Relaxed crystal structures

Hg3Tl3S (P21/m), relaxed in r2SCAN:
{"group": "P2_1/m", "cell": {"a": 7.921, "b": 4.134, "c": 12.431, "beta": 92.87}, "sites": [["Hg", "2e", 0.0316, 0.25, 0.2391], ["Hg", "2e", 0.1262, 0.25, 0.9366], ["Hg", "2e", 0.729, 0.25, 0.8821], ["Tl", "2e", 0.1414, 0.25, 0.5943], ["Tl", "2e", 0.5795, 0.25, 0.1355], ["Tl", "2e", 0.6572, 0.25, 0.6147], ["S", "2e", 0.5968, 0.25, 0.3624]]}

Dy2Hg3Sn3 (Pmmm), relaxed in r2SCAN:
{"group": "Pmmm", "cell": {"a": 4.547, "b": 4.768, "c": 8.933}, "sites": [["Dy", "2q", 0, 0, 0.2518], ["Hg", "1e", 0, 0.5, 0], ["Hg", "2t", 0.5, 0.5, 0.2447], ["Sn", "1b", 0.5, 0, 0], ["Sn", "1d", 0.5, 0, 0.5], ["Sn", "1g", 0, 0.5, 0.5]]}

LaHgPb (P63/mmc), relaxed in r2SCAN:
{"group": "P6_3/mmc", "cell": {"a": 4.884, "c": 17.325}, "sites": [["La", "2a", 0, 0, 0], ["La", "2b", 0, 0, 0.25], ["Hg", "4f", "1/3", "2/3", 0.1597], ["Pb", "4f", "1/3", "2/3", 0.605]]}

La2Hg3Sn3 (Pmmm), relaxed in r2SCAN:
{"group": "Pmmm", "cell": {"a": 4.724, "b": 4.871, "c": 9.351}, "sites": [["La", "2q", 0, 0, 0.252], ["Hg", "1e", 0, 0.5, 0], ["Hg", "2t", 0.5, 0.5, 0.2482], ["Sn", "1b", 0.5, 0, 0], ["Sn", "1d", 0.5, 0, 0.5], ["Sn", "1g", 0, 0.5, 0.5]]}

LuHgPb (Cmmm), relaxed in r2SCAN:
{"group": "Cmmm", "cell": {"a": 4.871, "b": 13.959, "c": 4.449}, "sites": [["Lu", "4i", 0, 0.3425, 0], ["Hg", "4j", 0, 0.1836, 0.5], ["Pb", "2a", 0, 0, 0], ["Pb", "2c", 0.5, 0, 0.5]]}

Ba3Hg4Pb7 (C2/m), relaxed in r2SCAN:
{"group": "C2/m", "cell": {"a": 19.309, "b": 5.182, "c": 11.348, "beta": 127.03}, "sites": [["Ba", "2a", 0, 0, 0], ["Ba", "4i", 0.3053, 0, 0.2914], ["Hg", "4i", 0.1493, 0, 0.8691], ["Hg", "4i", 0.3296, 0, 0.706], ["Pb", "2c", 0, 0, 0.5], ["Pb", "4i", 0.1479, 0, 0.4176], ["Pb", "4i", 0.3455, 0, 0.9818], ["Pb", "4i", 0.4878, 0, 0.6888]]}

CeHg2Bi (P4/mmm), relaxed in r2SCAN:
{"group": "P4/mmm", "cell": {"a": 4.613, "c": 5.201}, "sites": [["Ce", "1a", 0, 0, 0], ["Hg", "2e", 0, 0.5, 0.5], ["Bi", "1c", 0.5, 0.5, 0]]}
